Relaxed crystal structures

Ba5Nb4O15 (P-3m1), relaxed in r2SCAN:
{"group": "P-3m1", "cell": {"a": 5.812, "c": 11.82}, "sites": [["Ba", "1a", 0, 0, 0], ["Ba", "2d", "1/3", "2/3", 0.2084], ["Ba", "2d", "1/3", "2/3", 0.5708], ["Nb", "2c", 0, 0, 0.3169], ["Nb", "2d", "1/3", "2/3", 0.8949], ["O", "3e", 0.5, 0, 0], ["O", "6i", 0.1634, 0.8366, 0.387], ["O", "6i", 0.1697, 0.8303, 0.8082]]}

Ba3W2O9 (R-3c), relaxed in r2SCAN:
{"group": "R-3c", "cell": {"a": 10.158, "c": 13.996}, "sites": [["Ba", "18e", 0.3291, 0, 0.25], ["W", "12c", 0, 0, 0.145], ["O", "18e", 0.8549, 0, 0.25], ["O", "36f", -0.0014, 0.1604, 0.0897]]}

Ba2Sc2O5 (Pbam), relaxed in r2SCAN:
{"group": "Pbam", "cell": {"a": 5.967, "b": 11.808, "c": 3.996}, "sites": [["Ba", "4g", 0.2344, 0.1264, 0], ["Sc", "4h", 0.2364, 0.8674, 0.5], ["O", "2b", 0, 0, 0.5], ["O", "4g", 0.1928, 0.4013, 0], ["O", "4h", 0.0202, 0.742, 0.5]]}

Ba2Sc2O5 (Ima2), relaxed in r2SCAN:
{"group": "Ima2", "cell": {"a": 16.312, "b": 6.064, "c": 5.935}, "sites": [["Ba", "8c", 0.1091, 0.0136, 0.495], ["Sc", "4a", 0, 0, -0.002], ["Sc", "4b", 0.25, 0.9324, 0.9683], ["O", "8c", 0.9924, 0.2531, 0.2461], ["O", "8c", 0.1372, 0.0493, 0.0094], ["O", "4b", 0.25, 0.8427, 0.6484]]}
